Relaxed structures: Im-3m K(110) on P21/c Pt5Se4(001)

3 cells of K(110) on 2 of Pt5Se4(001), with [1-1-1] along [010]; the film is strained by +1.6% and +0.9% in the plane and −0.9% along its normal. The learned potential PET-MAD placed the film on the substrate, for up to three pairs of terminations. DFT then relaxed up to 6 Å on each side of the interface, with the rest of the substrate held and the rest of the film rigid, and the same atoms of each slab alone.

The interface (K12Pt30Se24), relaxed in r2SCAN+rVV10:
66
Lattice="4.6365 0 0 0 13.205 0 0 0 40.96" pbc="T T F"
Se 3.998 2.389 6.648
Pt 0.763 4.37 6.551
Se 2.159 6.333 6.553
Se 3.998 8.992 6.648
Pt 0.763 10.973 6.551
Se 2.159 12.936 6.553
Pt 0.773 1.091 8.198
Pt 3.806 5.492 8.233
Pt 0.773 7.694 8.198
Pt 3.806 12.094 8.233
Pt 2.365 3.248 8.27
Pt 2.365 9.85 8.27
Se 2.468 0.222 9.783
Se 0.612 4.181 9.784
Se 2.468 6.825 9.783
Se 0.612 10.784 9.784
Pt 3.884 2.177 10.109
Pt 3.884 8.779 10.109
Pt 1.563 5.485 11.795
Pt 1.563 12.088 11.795
Se 0.176 0.87 12.106
Se 0.176 7.473 12.106
Se 2.943 3.504 12.172
Se 2.943 10.106 12.172
Pt 1.541 2.211 13.713
Pt 0 4.396 13.69
Pt 3.096 6.58 13.667
Pt 1.541 8.814 13.713
Pt 0 10.998 13.69
Pt 3.096 13.183 13.667
Se 1.693 5.288 15.208
Se 1.693 11.89 15.208
Se 4.46 1.319 15.274
Se 4.46 7.922 15.274
Pt 3.074 3.307 15.585
Pt 3.074 9.909 15.585
Pt 0.746 0.021 17.261
Pt 0.743 6.618 17.262
Se 2.14 1.988 17.605
Se 4.029 4.609 17.607
Se 2.142 8.582 17.595
Se 4.032 11.213 17.591
Pt 2.301 5.519 19.1
Pt 3.842 7.712 19.15
Pt 2.307 12.115 19.086
Pt 3.846 1.108 19.152
Pt 0.83 3.312 19.178
Pt 0.831 9.918 19.155
Se 0.646 6.406 20.696
Se 0.657 12.995 20.681
Se 2.501 2.5 20.878
Pt 3.892 4.448 20.899
Se 2.491 9.11 20.856
Pt 3.901 11.04 20.884
K 2.94 0.105 22.898
K 0.171 8.695 22.95
K 1.546 4.52 23.18
K 0.857 11.541 26.949
K 4.002 2.73 27.028
K 2.526 7.15 27.058
K 2.457 0.553 30.69
K 0.912 4.955 30.69
K 4.003 9.357 30.69
K 4.004 2.755 34.399
K 2.459 7.157 34.399
K 0.913 11.559 34.399

The strained slab of Im-3m K(110) alone (K12), relaxed in r2SCAN+rVV10:
12
Lattice="4.6365 0 0 0 13.205 0 0 0 25.6" pbc="T T F"
K 2.749 0.373 7.261
K 1.248 4.776 7.281
K 4.359 9.203 7.289
K 3.998 2.785 10.953
K 2.474 7.189 10.951
K 0.941 11.59 10.973
K 2.456 0.577 14.63
K 0.911 4.979 14.63
K 4.002 9.38 14.63
K 4.003 2.779 18.34
K 2.457 7.181 18.34
K 0.912 11.582 18.34
